Relaxed point defects in Ga2SiTe (I-42d)

Each is one defect in a periodic cell, named by the atoms that it adds and removes. Nearby atoms may have rearranged, and its site needn't be the most stable one. Unless it was free, the lattice is the bulk crystal's, which may come from another functional.

P in place of one Si atom (Ga48PSi23Te24, charge +1), relaxed in r2SCAN:
96
Lattice="-8.8612 -8.8612 -5.9137 8.8612 -8.8612 -5.9137 5.9075 -5.9075 11.8273" pbc="T T T"
Ga 1.194 -16.239 -10.347
Si -0.022 -14.774 -8.882
Ga -1.484 -15.943 -7.385
Ga 1.487 -13.597 -7.409
Te -0.001 -17.71 -5.915
Si 2.957 -14.766 -5.915
Te -5.923 -11.797 -5.905
Te 0.006 -11.824 -5.93
Te 5.921 -11.801 -5.924
Si -2.939 -8.864 -5.916
Si 2.941 -8.859 -5.913
Ga 4.126 -19.191 -4.434
Ga 1.772 -16.236 -4.43
Ga -1.766 -13.29 -4.442
Ga 4.133 -13.293 -4.424
Ga -4.116 -10.338 -4.441
Ga 1.772 -10.341 -4.437
Ga 7.671 -10.344 -4.433
Ga -1.765 -7.389 -4.435
Ga 4.122 -7.381 -4.444
Si 2.958 -17.712 -2.954
Te -0.002 -14.769 -2.953
Si -2.947 -11.818 -2.959
Si 2.949 -11.816 -2.955
Si 8.891 -11.807 -2.968
Te -5.915 -8.873 -2.97
Te 0.003 -8.866 -2.956
Te 5.922 -8.85 -2.976
Si -2.949 -5.916 -2.957
Si 2.949 -5.912 -2.952
Te 5.911 -14.763 -2.95
Ga 1.482 -18.898 -1.489
Ga 4.427 -16.533 -1.473
Ga -4.422 -12.993 -1.478
Ga 1.474 -12.999 -1.477
Ga 7.384 -12.976 -1.49
Ga -1.478 -10.634 -1.482
Ga 4.435 -10.648 -1.482
Ga 10.337 -10.628 -1.464
Ga -4.427 -7.083 -1.475
Ga 1.481 -7.1 -1.475
Ga -1.471 -4.742 -1.477
Ga 4.425 -4.728 -1.487
Te 2.971 -20.682 0.011
Si 0.007 -17.726 0.004
Si 5.911 -17.706 0.003
Te 2.941 -14.766 0.015
Te 8.884 -14.744 -0.001
Si -5.898 -11.815 0.003
Si -0.002 -11.812 -0.003
Si 5.914 -11.812 0.002
Te -2.955 -8.866 -0.001
Te 2.963 -8.866 -0.004
Si 0.002 -5.921 0.003
Si 5.897 -5.9 0.006
P 0 0.001 0.002
Ga 4.728 -19.177 1.478
Ga 1.165 -16.249 1.494
Ga 7.092 -16.222 1.471
Ga -1.188 -13.285 1.47
Ga 4.725 -13.287 1.476
Ga 10.658 -13.279 1.497
Ga 1.183 -10.342 1.474
Ga 7.091 -10.337 1.48
Ga -1.186 -7.385 1.482
Ga 4.73 -7.391 1.476
Ga 1.185 -4.449 1.477
Te 2.951 -17.72 2.96
Te 8.862 -17.713 2.95
Si 5.91 -14.756 2.954
Si 11.825 -14.799 2.969
Si -0.009 -14.739 2.97
Te -2.948 -11.825 2.979
Te 2.957 -11.811 2.961
Te 8.87 -11.811 2.959
Si 0.007 -8.86 2.952
Si 5.909 -8.864 2.959
Te 2.964 -5.906 2.957
Ga -1.47 -15.955 4.434
Ga 4.441 -15.948 4.427
Ga 10.323 -15.946 4.442
Ga 1.495 -13.588 4.438
Ga 7.384 -13.578 4.432
Ga 13.281 -13.579 4.436
Ga -1.476 -10.02 4.435
Ga 4.435 -10.042 4.437
Ga 1.48 -7.675 4.431
Ga 7.389 -7.69 4.432
Te -0.01 -11.824 5.907
Te 5.907 -11.806 5.923
Si 2.946 -8.871 5.91
Te 5.909 -5.912 5.914
Ga 1.776 -10.336 7.408
Ga 7.695 -10.342 7.391
Ga 4.138 -7.395 7.382
Te 5.907 -8.852 8.887

I in place of one Te atom (Ga24ISi12Te11, charge +1), relaxed in HSE06:
48
Lattice="2.9537 -8.8612 -5.9137 2.9537 8.8612 -5.9137 8.8612 -2.9537 5.9137" pbc="T T T"
Si 5.888 -2.974 -8.902
Ga 7.503 -1.891 -7.516
Ga 4.321 1.883 -7.516
Ga 4.445 -4.168 -7.392
Te 5.917 -5.915 -5.92
Si 8.886 -2.973 -5.899
I 5.912 -0.003 -5.912
Ga 4.146 -7.396 -4.456
Ga 13.582 -4.423 -4.452
Ga 10.061 -1.462 -4.453
Ga 4.162 4.437 -4.458
Ga 7.666 -4.443 -4.437
Ga 4.025 -1.593 -4.33
Ga 7.789 1.592 -4.321
Te 5.912 -8.849 -2.964
Si 2.983 -5.896 -2.992
Si 8.868 -5.911 -2.967
Te 11.801 -2.956 -2.972
Te 5.91 -2.959 -2.946
Si 2.945 0.019 -2.945
Si 8.878 -0.026 -2.943
Te 5.897 2.966 -2.947
Ga 10.343 -10.63 -1.493
Ga 7.402 -7.099 -1.477
Ga 4.417 -4.714 -1.469
Ga 10.326 -4.715 -1.479
Ga 1.473 -1.196 -1.478
Ga 7.383 -1.19 -1.465
Ga 4.441 1.18 -1.468
Ga 10.334 1.204 -1.473
Ga 7.408 4.714 -1.474
Te 8.865 -8.868 -0.018
Si 5.928 -5.887 -0.024
Si 11.805 -5.933 -0.034
Te 8.866 -2.953 -0.008
Te 2.962 -2.945 -0.009
Si 5.916 0 0.002
Si 11.797 0.009 0.012
Te 8.867 2.954 0
Ga 10.606 -7.388 1.467
Ga 7.109 -4.423 1.478
Ga 4.728 -1.476 1.479
Ga 10.609 -1.482 1.478
Ga 7.103 1.476 1.477
Si 5.913 -2.957 2.948
Te 8.859 -5.906 2.957
Te 8.862 0.004 2.954
Si 8.861 -2.954 5.896

Br in place of one Te atom (BrGa24Si12Te11, charge +1), relaxed in HSE06:
48
Lattice="2.9537 -8.8612 -5.9137 2.9537 8.8612 -5.9137 8.8612 -2.9537 5.9137" pbc="T T T"
Si 5.882 -2.955 -8.887
Ga 7.459 -1.846 -7.465
Ga 4.355 1.861 -7.474
Ga 4.442 -4.17 -7.395
Te 5.92 -5.91 -5.918
Si 8.875 -2.961 -5.892
Br 5.92 0.003 -5.91
Ga 4.153 -7.4 -4.459
Ga 13.584 -4.421 -4.459
Ga 7.669 -4.439 -4.429
Ga 4.066 -1.553 -4.369
Ga 10.076 -1.469 -4.444
Ga 7.747 1.544 -4.369
Ga 4.158 4.45 -4.446
Te 5.903 -8.853 -2.952
Si 2.991 -5.911 -2.983
Si 8.871 -5.912 -2.967
Te 11.818 -2.957 -2.956
Te 5.912 -2.947 -2.956
Si 2.961 0.028 -2.96
Si 8.863 -0.037 -2.954
Te 5.893 2.957 -2.962
Te 11.813 2.953 -2.957
Ga 10.343 -10.634 -1.491
Ga 7.405 -7.103 -1.481
Ga 4.423 -4.71 -1.478
Ga 10.328 -4.719 -1.477
Ga 1.489 -1.199 -1.493
Ga 7.381 -1.197 -1.459
Ga 4.441 1.187 -1.469
Ga 10.329 1.197 -1.489
Ga 7.39 4.72 -1.485
Te 8.875 -8.865 -0.01
Si 5.916 -5.905 -0.032
Si 11.818 -5.926 -0.031
Te 8.858 -2.963 -0.002
Te 2.962 -2.948 -0.013
Si 5.912 0.002 0.002
Si 11.797 0.011 0.021
Te 8.863 2.959 -0.01
Ga 10.617 -7.385 1.483
Ga 7.092 -4.441 1.483
Ga 4.723 -1.476 1.48
Ga 10.6 -1.479 1.48
Ga 7.104 1.48 1.472
Si 5.909 -2.958 2.947
Te 8.856 0.006 2.954
Si 8.873 -2.956 5.886

Br in place of one Te atom (BrGa24Si12Te11, atomic moments summing to 0.3 μB), relaxed in HSE06:
48
Lattice="2.9537 -8.8612 -5.9137 2.9537 8.8612 -5.9137 8.8612 -2.9537 5.9137" pbc="T T T"
Si 5.894 -2.943 -8.887
Te 8.848 0 -8.869
Ga 4.361 1.861 -7.454
Ga 4.439 -4.151 -7.405
Ga 7.462 -1.851 -7.45
Te 5.913 -5.91 -5.919
Si 8.87 -2.963 -5.888
Br 5.917 0.003 -5.899
Te 11.817 -0.015 -5.924
Si 2.952 2.957 -5.886
Ga 4.136 -7.405 -4.462
Ga 13.585 -4.422 -4.456
Ga 7.671 -4.442 -4.427
Ga 4.072 -1.544 -4.383
Ga 10.056 -1.471 -4.431
Ga 7.767 1.564 -4.358
Ga 4.153 4.451 -4.436
Si 2.968 -5.919 -2.99
Si 8.874 -5.914 -2.964
Te 5.909 -2.944 -2.958
Te 11.823 -2.948 -2.956
Si 2.97 0.017 -2.957
Te 11.809 2.947 -2.961
Te 5.903 2.96 -2.96
Si 8.863 -0.022 -2.95
Ga 10.331 -10.641 -1.495
Ga 7.401 -7.105 -1.486
Ga 4.419 -4.727 -1.494
Ga 10.335 -4.716 -1.486
Ga 1.488 -1.201 -1.494
Ga 7.383 -1.19 -1.462
Ga 4.444 1.187 -1.471
Ga 10.345 1.178 -1.476
Ga 7.385 4.733 -1.477
Si 5.914 -5.908 -0.04
Si 11.818 -5.915 -0.033
Te 2.962 -2.956 -0.017
Te 8.864 -2.959 0.004
Si 5.915 0.008 0.005
Te 8.868 2.959 -0.021
Ga 10.623 -7.379 1.475
Ga 7.079 -4.448 1.478
Ga 4.721 -1.473 1.478
Ga 10.62 -1.482 1.482
Ga 7.109 1.486 1.469
Si 5.9 -2.963 2.941
Te 8.858 0.005 2.953
Si 8.863 -2.963 5.88

Sn in place of one Ga atom (Ga23Si12SnTe12, charge +1), loosely relaxed in r2SCAN:
48
Lattice="2.9537 -8.8612 -5.9137 2.9537 8.8612 -5.9137 8.8612 -2.9537 5.9137" pbc="T T T"
Si 5.9 -2.941 -8.893
Te 8.932 -0.041 -8.809
Si 5.826 3.069 -8.789
Ga 4.396 -4.11 -7.431
Ga 7.352 -1.787 -7.371
Ga 4.4 1.747 -7.368
Te 5.976 -5.844 -5.986
Si 8.872 -2.935 -5.919
Te 5.906 0.01 -5.918
Sn 4.149 -7.368 -4.448
Ga 7.707 -4.389 -4.405
Ga 13.54 -4.444 -4.44
Ga 4.138 -1.466 -4.447
Ga 10.038 -1.455 -4.438
Ga 7.679 1.493 -4.437
Ga 4.131 4.434 -4.44
Si 8.874 -5.899 -2.963
Te 5.899 -2.941 -2.969
Te 11.809 -2.942 -2.974
Si 2.951 0.008 -2.981
Si 8.855 0.013 -2.965
Te 5.912 2.969 -2.981
Ga 10.3 -10.582 -1.522
Ga 4.451 -4.676 -1.451
Ga 10.335 -4.706 -1.48
Ga 1.489 -1.21 -1.526
Ga 7.384 -1.179 -1.488
Ga 4.46 1.169 -1.527
Ga 10.334 1.186 -1.488
Ga 7.377 4.731 -1.483
Ga 7.412 -7.041 -1.448
Si 11.731 5.826 -0.11
Te 8.86 -8.848 -0.001
Si 5.909 -5.886 0.007
Si 11.818 -5.884 -0.016
Te 2.935 -2.939 -0.002
Te 8.857 -2.943 -0.014
Si 5.916 0.015 -0.02
Si 11.804 0.015 -0.004
Te 8.842 2.949 -0.019
Ga 4.743 -1.487 1.433
Ga 10.602 -7.337 1.452
Ga 7.091 -4.404 1.471
Ga 10.625 -1.472 1.464
Ga 7.083 1.485 1.469
Te 8.843 -5.902 2.933
Si 5.89 -2.949 2.94
Te 8.853 0.008 2.937

Sn in place of one Ga atom (Ga23Si12SnTe12, charge -1), loosely relaxed in r2SCAN:
48
Lattice="2.9537 -8.8612 -5.9137 2.9537 8.8612 -5.9137 8.8612 -2.9537 5.9137" pbc="T T T"
Si 5.956 -2.913 -8.873
Si 5.831 2.995 -8.722
Ga 4.504 -4.105 -7.392
Ga 7.48 -1.72 -7.439
Ga 4.398 1.745 -7.303
Te 6.144 -5.792 -5.968
Si 3.014 -2.968 -5.885
Si 8.918 -2.895 -5.92
Te 5.936 -0.011 -5.902
Te 5.89 5.891 -5.939
Sn 3.555 -6.686 -5.132
Ga 7.819 -4.35 -4.383
Ga 13.579 -4.45 -4.419
Ga 4.154 -1.459 -4.427
Ga 10.08 -1.43 -4.442
Ga 7.714 1.475 -4.441
Ga 4.131 4.443 -4.439
Te 5.878 -8.802 -3.017
Te 5.924 2.928 -2.983
Te 11.738 2.988 -2.97
Si 8.752 5.887 -3.029
Si 8.894 -5.914 -2.926
Te 5.92 -2.97 -2.943
Te 11.819 -2.96 -2.941
Si 2.959 0.004 -2.947
Si 8.866 -0.006 -2.943
Ga 7.393 -7.162 -1.517
Ga 1.473 -1.216 -1.51
Ga 7.398 -1.205 -1.46
Ga 4.49 1.146 -1.492
Ga 10.32 1.19 -1.46
Ga 7.374 4.704 -1.473
Ga 4.462 -4.759 -1.45
Ga 10.381 -4.759 -1.439
Si 11.721 5.786 -0.091
Te 8.91 -8.876 0.006
Si 5.963 -5.945 -0.025
Te 8.873 -2.977 0.017
Si 5.913 -0.046 0.016
Si 11.775 0.008 0.035
Te 8.835 2.932 0.022
Ga 10.654 -7.344 1.542
Ga 7.042 -4.424 1.462
Ga 10.607 -1.465 1.521
Ga 4.631 -1.434 1.512
Ga 7.068 1.455 1.487
Te 8.842 -0.007 2.981
Ga 7.305 -1.87 4.345

Sn in place of one Ga atom (Ga23Si12SnTe12, charge +1), relaxed in HSE06:
48
Lattice="2.9537 -8.8612 -5.9137 2.9537 8.8612 -5.9137 8.8612 -2.9537 5.9137" pbc="T T T"
Si 5.906 -2.947 -8.892
Te 8.919 -0.035 -8.808
Si 5.832 3.055 -8.8
Ga 4.397 -4.111 -7.429
Ga 7.346 -1.782 -7.367
Ga 4.4 1.74 -7.371
Te 5.978 -5.839 -5.99
Si 8.869 -2.94 -5.923
Te 5.908 0.013 -5.916
Sn 4.16 -7.372 -4.453
Ga 7.698 -4.385 -4.401
Ga 13.536 -4.445 -4.431
Ga 4.141 -1.464 -4.448
Ga 10.041 -1.457 -4.442
Ga 7.674 1.494 -4.436
Ga 4.135 4.429 -4.443
Si 8.875 -5.897 -2.966
Te 5.9 -2.929 -2.965
Te 11.803 -2.937 -2.973
Si 2.95 0.01 -2.982
Si 8.856 0.011 -2.969
Te 5.904 2.97 -2.975
Ga 10.304 -10.577 -1.523
Ga 7.413 -7.046 -1.453
Ga 4.452 -4.674 -1.46
Ga 10.336 -4.702 -1.481
Ga 1.491 -1.212 -1.523
Ga 7.393 -1.182 -1.484
Ga 4.459 1.17 -1.523
Ga 10.329 1.189 -1.486
Ga 7.377 4.725 -1.487
Si 11.731 5.827 -0.102
Te 8.862 -8.847 -0.002
Si 5.907 -5.89 0.002
Si 11.816 -5.887 -0.014
Te 2.941 -2.942 -0.003
Te 8.861 -2.944 -0.012
Si 5.917 0.011 -0.019
Si 11.802 0.011 -0.006
Te 8.849 2.956 -0.019
Ga 4.737 -1.486 1.438
Ga 10.596 -7.337 1.456
Ga 7.098 -4.408 1.466
Ga 10.615 -1.469 1.466
Ga 7.088 1.487 1.465
Te 8.839 -5.898 2.942
Si 5.895 -2.951 2.938
Te 8.852 0.016 2.937

Sn in place of one Ga atom (Ga23Si12SnTe12, atomic moments summing to 0.3 μB), relaxed in HSE06:
48
Lattice="2.9537 -8.8612 -5.9137 2.9537 8.8612 -5.9137 8.8612 -2.9537 5.9137" pbc="T T T"
Si 5.916 -2.943 -8.886
Te 8.921 -0.032 -8.826
Si 5.819 3.057 -8.802
Ga 4.417 -4.113 -7.42
Ga 7.366 -1.775 -7.376
Ga 4.4 1.756 -7.361
Te 5.979 -5.841 -5.968
Si 2.966 -2.935 -5.926
Si 8.875 -2.931 -5.923
Te 5.917 0.021 -5.922
Sn 4.111 -7.381 -4.455
Ga 7.714 -4.387 -4.41
Ga 13.548 -4.447 -4.427
Ga 4.14 -1.46 -4.447
Ga 10.048 -1.449 -4.45
Ga 7.684 1.499 -4.432
Ga 4.136 4.436 -4.443
Si 8.877 -5.897 -2.963
Te 5.903 -2.933 -2.964
Te 11.812 -2.933 -2.97
Si 2.953 0.013 -2.977
Si 8.865 0.012 -2.97
Te 5.902 2.969 -2.965
Ga 10.298 -10.595 -1.529
Ga 7.409 -7.045 -1.461
Ga 4.445 -4.691 -1.464
Ga 10.345 -4.712 -1.483
Ga 1.485 -1.206 -1.525
Ga 7.393 -1.176 -1.488
Ga 4.454 1.168 -1.509
Ga 10.329 1.194 -1.485
Ga 7.377 4.732 -1.484
Si 11.715 5.809 -0.113
Te 8.873 -8.841 -0.012
Si 5.906 -5.893 -0.007
Te 2.94 -2.938 -0.017
Te 8.861 -2.946 -0.015
Si 5.912 -0.001 -0.014
Si 11.794 0.018 0.001
Te 8.84 2.953 -0.013
Ga 4.731 -1.489 1.446
Ga 10.607 -7.336 1.455
Ga 7.085 -4.412 1.467
Ga 10.614 -1.468 1.471
Ga 7.076 1.48 1.467
Te 8.835 -5.896 2.934
Si 5.885 -2.957 2.932
Te 8.852 0.016 2.949

Sn in place of one Ga atom (Ga23Si12SnTe12, charge -1), relaxed in HSE06:
48
Lattice="2.9537 -8.8612 -5.9137 2.9537 8.8612 -5.9137 8.8612 -2.9537 5.9137" pbc="T T T"
Si 5.959 -2.918 -8.867
Si 5.841 2.99 -8.727
Ga 4.503 -4.116 -7.385
Ga 7.491 -1.711 -7.445
Ga 4.405 1.738 -7.302
Te 6.141 -5.793 -5.966
Si 3.013 -2.969 -5.884
Si 8.911 -2.903 -5.915
Te 5.948 -0.013 -5.903
Sn 3.552 -6.682 -5.145
Ga 10.093 -1.43 -4.451
Ga 13.578 -4.45 -4.414
Ga 7.809 -4.359 -4.372
Ga 4.163 -1.455 -4.43
Ga 7.705 1.48 -4.435
Ga 4.134 4.445 -4.445
Te 5.839 -8.771 -3.041
Si 2.958 0.007 -2.951
Te 5.911 2.937 -2.98
Te 11.735 2.996 -2.96
Si 8.751 5.883 -3.034
Si 8.895 -5.924 -2.918
Te 5.917 -2.963 -2.947
Te 11.82 -2.954 -2.938
Si 8.868 -0.012 -2.948
Ga 7.387 -7.187 -1.522
Ga 1.478 -1.222 -1.509
Ga 7.399 -1.213 -1.461
Ga 4.489 1.152 -1.491
Ga 10.318 1.196 -1.463
Ga 7.372 4.697 -1.472
Ga 4.465 -4.75 -1.448
Ga 10.384 -4.752 -1.443
Si 11.725 5.785 -0.091
Te 8.934 -8.877 0
Si 5.965 -5.951 -0.028
Te 2.945 -2.967 -0.02
Te 8.877 -2.977 0.014
Si 5.91 -0.052 0.016
Si 11.773 0.003 0.032
Te 8.842 2.931 0.023
Ga 10.653 -7.347 1.543
Ga 7.054 -4.429 1.462
Ga 10.59 -1.458 1.526
Ga 4.616 -1.424 1.525
Ga 7.075 1.451 1.486
Te 8.833 0.001 2.999
Ga 7.306 -1.868 4.342

Ru in place of one Ga atom (Ga23RuSi12Te12, charge -1), loosely relaxed in r2SCAN:
48
Lattice="2.9537 -8.8612 -5.9137 2.9537 8.8612 -5.9137 8.8612 -2.9537 5.9137" pbc="T T T"
Si 6.036 2.654 -9.027
Si 5.909 -2.885 -8.918
Te 8.722 -0.075 -8.804
Ga 4.358 -4.025 -7.528
Ga 4.482 1.763 -7.403
Ga 7.363 -1.849 -7.315
Te 5.858 -5.78 -6.107
Si 8.857 -3.002 -5.858
Te 5.895 -0.031 -5.879
Te 11.762 -0.04 -5.893
Si 2.988 2.973 -5.94
Si 8.858 2.954 -5.912
Si 3.118 -8.574 -5.717
Ru 4.57 -7.311 -4.455
Ga 13.664 -4.285 -4.455
Ga 7.616 -4.477 -4.43
Ga 4.092 -1.503 -4.438
Ga 10.02 -1.507 -4.378
Ga 7.68 1.473 -4.431
Ga 4.137 4.469 -4.447
Si 8.793 -5.963 -2.962
Te 5.864 -2.983 -2.959
Si 2.935 0.007 -2.978
Te 5.929 2.991 -2.972
Te 11.785 -2.979 -2.911
Si 8.848 0.009 -2.93
Si 8.876 5.935 -2.903
Ga 7.342 -7.153 -1.461
Ga 4.383 -4.833 -1.537
Ga 10.254 -4.758 -1.469
Ga 7.328 -1.173 -1.475
Ga 4.405 1.223 -1.525
Ga 10.358 1.211 -1.48
Ga 10.411 -10.615 -1.428
Ga 1.45 -1.071 -1.404
Ga 7.396 4.727 -1.442
Si 11.771 -5.927 -0.02
Te 2.954 -2.96 -0.034
Te 8.818 -2.944 0.004
Si 5.844 0.025 -0.012
Te 8.899 2.981 0.02
Ga 10.646 -1.459 1.445
Ga 7.069 1.49 1.447
Ga 10.712 -7.523 1.458
Ga 7.065 -4.435 1.511
Ga 4.684 -1.456 1.51
Te 8.837 0.023 2.9
Te 8.918 -5.89 2.98

Ru in place of one Ga atom (Ga23RuSi12Te12, charge +1), loosely relaxed in r2SCAN:
48
Lattice="2.9537 -8.8612 -5.9137 2.9537 8.8612 -5.9137 8.8612 -2.9537 5.9137" pbc="T T T"
Si 5.923 -2.975 -8.873
Ga 4.405 -4.12 -7.392
Ga 7.357 -1.803 -7.369
Ga 4.448 1.701 -7.412
Si 3.007 2.975 -5.951
Te 5.849 -5.931 -5.859
Si 8.858 -2.965 -5.907
Si 2.958 -2.933 -5.915
Te 5.912 -0.019 -5.904
Te 11.771 -0.004 -5.912
Si 3.025 -8.735 -5.794
Ru 4.3 -7.375 -4.406
Ga 7.665 -4.416 -4.396
Ga 13.596 -4.393 -4.366
Ga 4.129 -1.481 -4.408
Ga 10.02 -1.48 -4.412
Ga 7.671 1.485 -4.425
Ga 4.167 4.44 -4.449
Te 5.871 -8.87 -3.008
Si 3.006 -6.016 -3.048
Si 8.859 -5.909 -2.959
Si 8.869 0.023 -2.953
Te 11.78 -2.964 -2.942
Te 5.906 -2.942 -2.945
Si 2.974 0.032 -2.949
Te 5.911 2.976 -2.949
Si 8.889 5.91 -2.908
Ga 10.374 -10.568 -1.458
Ga 7.382 -7.076 -1.479
Ga 4.437 -4.741 -1.511
Ga 7.399 -1.161 -1.471
Ga 4.454 1.188 -1.47
Ga 10.371 1.203 -1.491
Ga 7.395 4.719 -1.452
Ga 10.299 -4.724 -1.445
Ga 1.518 -1.13 -1.433
Si 5.902 -5.898 0.004
Te 2.981 -2.951 -0.007
Te 8.863 -2.932 0.019
Si 5.942 0.032 0.006
Te 8.915 2.979 0.001
Ga 10.639 -7.414 1.419
Ga 7.103 -4.425 1.485
Ga 4.773 -1.469 1.468
Ga 10.677 -1.454 1.46
Ga 7.122 1.511 1.479
Te 8.878 0.025 2.949
Te 8.914 -5.883 2.982

Ru in place of one Ga atom (Ga23RuSi12Te12, charge -3), loosely relaxed in r2SCAN:
48
Lattice="2.9537 -8.8612 -5.9137 2.9537 8.8612 -5.9137 8.8612 -2.9537 5.9137" pbc="T T T"
Si 6.046 2.588 -9.021
Si 5.934 -2.832 -8.897
Te 8.828 0.071 -8.803
Ga 4.48 -4.066 -7.445
Ga 7.438 -1.735 -7.365
Ga 4.455 1.818 -7.396
Te 5.951 -5.824 -5.978
Si 2.974 -2.992 -5.907
Si 8.899 -2.917 -5.874
Te 5.9 -0.006 -5.864
Si 2.969 3.007 -5.91
Si 3.028 -8.527 -5.739
Ru 4.505 -7.357 -4.484
Ga 7.701 -4.431 -4.465
Ga 13.676 -4.266 -4.478
Ga 4.119 -1.498 -4.401
Ga 10.086 -1.459 -4.403
Ga 7.718 1.48 -4.43
Ga 4.136 4.522 -4.445
Si 8.822 -5.939 -2.961
Te 5.919 2.987 -2.986
Si 8.822 5.913 -2.966
Te 5.875 -3.031 -2.948
Te 11.797 -2.971 -2.899
Si 2.929 0.004 -2.943
Si 8.849 -0.014 -2.931
Ga 10.333 -10.701 -1.452
Ga 7.386 -7.14 -1.456
Ga 4.346 -4.91 -1.504
Ga 10.309 -4.786 -1.457
Ga 7.327 -1.21 -1.481
Ga 4.405 1.223 -1.484
Ga 10.327 1.21 -1.472
Ga 7.376 4.733 -1.458
Ga 1.377 -1.015 -1.376
Te 8.913 -8.889 0.018
Si 5.951 -5.914 -0.002
Te 8.847 -2.952 0.02
Te 2.922 -2.906 -0.047
Si 5.861 -0.002 -0.001
Te 8.855 2.963 0.019
Ga 10.791 -7.564 1.483
Ga 7.069 -4.448 1.519
Ga 4.645 -1.441 1.518
Ga 10.671 -1.438 1.483
Ga 7.082 1.46 1.473
Te 8.902 -5.908 2.972
Te 8.864 0.013 2.958

Ru in place of one Ga atom (Ga23RuSi12Te12, charge -2, atomic moments summing to 0.7 μB), loosely relaxed in r2SCAN:
48
Lattice="2.9537 -8.8612 -5.9137 2.9537 8.8612 -5.9137 8.8612 -2.9537 5.9137" pbc="T T T"
Si 6.025 2.621 -9.035
Si 5.91 -2.859 -8.912
Te 8.793 -0.011 -8.799
Ga 4.412 -4.055 -7.489
Ga 4.456 1.791 -7.406
Ga 7.396 -1.796 -7.346
Te 5.921 -5.796 -6.053
Si 8.874 -2.961 -5.869
Te 5.888 -0.019 -5.881
Te 11.813 -0.036 -5.892
Si 2.967 2.988 -5.929
Si 3.061 -8.547 -5.723
Ru 4.536 -7.328 -4.471
Ga 13.655 -4.282 -4.479
Ga 7.66 -4.455 -4.449
Ga 4.101 -1.502 -4.424
Ga 10.048 -1.484 -4.392
Ga 7.687 1.475 -4.438
Ga 4.126 4.49 -4.446
Si 8.802 -5.955 -2.961
Te 5.87 -3.006 -2.957
Si 2.923 0.002 -2.966
Te 5.919 2.984 -2.988
Te 11.784 -2.977 -2.908
Si 8.842 0 -2.935
Si 8.842 5.916 -2.942
Ga 7.364 -7.156 -1.454
Ga 4.356 -4.873 -1.533
Ga 10.272 -4.768 -1.466
Ga 7.321 -1.188 -1.48
Ga 4.402 1.221 -1.513
Ga 10.336 1.214 -1.481
Ga 7.378 4.726 -1.456
Ga 10.366 -10.673 -1.448
Ga 1.409 -1.045 -1.383
Si 5.919 -5.912 -0.006
Si 11.795 -5.936 -0.013
Te 2.932 -2.949 -0.043
Te 8.822 -2.95 0.004
Si 5.843 0.008 -0.009
Te 8.863 2.966 0.016
Ga 10.739 -7.534 1.475
Ga 7.061 -4.445 1.51
Ga 4.66 -1.459 1.509
Ga 10.645 -1.453 1.456
Ga 7.066 1.471 1.457
Te 8.841 0.014 2.925
Te 8.903 -5.892 2.976

Ru in place of one Ga atom (Ga23RuSi12Te12, atomic moments summing to 0.8 μB), loosely relaxed in r2SCAN:
48
Lattice="2.9537 -8.8612 -5.9137 2.9537 8.8612 -5.9137 8.8612 -2.9537 5.9137" pbc="T T T"
Si 5.981 2.762 -8.98
Si 5.918 -2.929 -8.897
Te 8.785 -0.055 -8.861
Ga 4.396 -4.074 -7.46
Ga 4.455 1.73 -7.402
Ga 7.36 -1.825 -7.341
Te 5.861 -5.857 -5.99
Si 8.862 -2.978 -5.884
Te 5.901 -0.023 -5.89
Te 11.77 -0.02 -5.906
Si 2.992 2.97 -5.942
Si 3.051 -8.684 -5.787
Ru 4.398 -7.358 -4.439
Ga 7.644 -4.447 -4.423
Ga 13.628 -4.345 -4.411
Ga 4.114 -1.491 -4.427
Ga 10.026 -1.494 -4.395
Ga 7.676 1.48 -4.43
Ga 4.148 4.452 -4.45
Si 8.826 -5.934 -2.965
Te 5.895 -2.959 -2.96
Si 2.96 0.023 -2.97
Te 5.924 2.99 -2.97
Te 11.783 -2.976 -2.927
Si 8.862 0.017 -2.945
Si 8.881 5.921 -2.914
Ga 10.385 -10.583 -1.459
Ga 7.365 -7.114 -1.472
Ga 4.423 -4.784 -1.531
Ga 10.274 -4.743 -1.458
Ga 7.369 -1.161 -1.472
Ga 4.435 1.217 -1.507
Ga 10.367 1.204 -1.488
Ga 1.494 -1.115 -1.434
Ga 7.4 4.724 -1.446
Si 5.906 -5.905 0.001
Si 11.801 -5.903 -0.018
Te 2.966 -2.966 -0.027
Te 8.841 -2.936 0.007
Si 5.894 0.036 -0.009
Te 8.912 2.978 0.008
Ga 10.684 -7.463 1.432
Ga 7.086 -4.428 1.491
Ga 4.733 -1.468 1.472
Ga 10.652 -1.456 1.454
Ga 7.098 1.504 1.461
Te 8.858 0.03 2.924
Te 8.916 -5.892 2.974

Ru in place of one Ga atom (Ga23RuSi12Te12, charge +1), relaxed in HSE06:
48
Lattice="2.9537 -8.8612 -5.9137 2.9537 8.8612 -5.9137 8.8612 -2.9537 5.9137" pbc="T T T"
Si 5.926 -2.977 -8.87
Ga 4.411 -4.133 -7.39
Ga 7.359 -1.787 -7.372
Ga 4.451 1.693 -7.408
Si 8.857 -2.966 -5.912
Si 2.96 -2.938 -5.917
Te 5.914 -0.016 -5.901
Te 11.773 -0.003 -5.919
Si 3.007 2.971 -5.947
Si 3.027 -8.74 -5.8
Te 5.83 -5.946 -5.849
Ru 4.284 -7.374 -4.404
Ga 7.654 -4.419 -4.402
Ga 13.597 -4.391 -4.362
Ga 4.134 -1.481 -4.412
Ga 10.026 -1.482 -4.418
Ga 7.668 1.486 -4.425
Ga 4.175 4.438 -4.447
Te 5.848 -8.854 -3.021
Si 3.001 -6.011 -3.039
Si 8.86 -5.904 -2.961
Si 8.872 0.021 -2.954
Te 11.781 -2.96 -2.939
Te 5.907 -2.938 -2.943
Si 2.973 0.029 -2.948
Te 5.91 2.974 -2.942
Si 8.89 5.915 -2.91
Ga 10.376 -10.56 -1.457
Ga 7.376 -7.079 -1.487
Ga 4.441 -4.734 -1.511
Ga 7.407 -1.17 -1.467
Ga 4.45 1.191 -1.465
Ga 10.375 1.207 -1.491
Ga 7.401 4.713 -1.452
Ga 10.303 -4.717 -1.445
Ga 1.519 -1.14 -1.435
Si 5.904 -5.897 0.002
Te 2.984 -2.946 -0.009
Te 8.865 -2.934 0.022
Si 5.945 0.03 0.005
Te 8.924 2.979 0.003
Ga 10.635 -7.419 1.414
Ga 7.11 -4.426 1.487
Ga 4.762 -1.462 1.468
Ga 10.667 -1.458 1.463
Ga 7.129 1.513 1.48
Te 8.879 0.024 2.948
Te 8.92 -5.882 2.985
